Relaxed crystal structures

CsCrTe2 (I-4m2), relaxed in r2SCAN:
{"group": "I-4m2", "cell": {"a": 4.547, "c": 14.607}, "sites": [["Cs", "2a", 0, 0, 0], ["Cr", "2c", 0, 0.5, 0.25], ["Te", "4e", 0, 0, 0.3402]]}
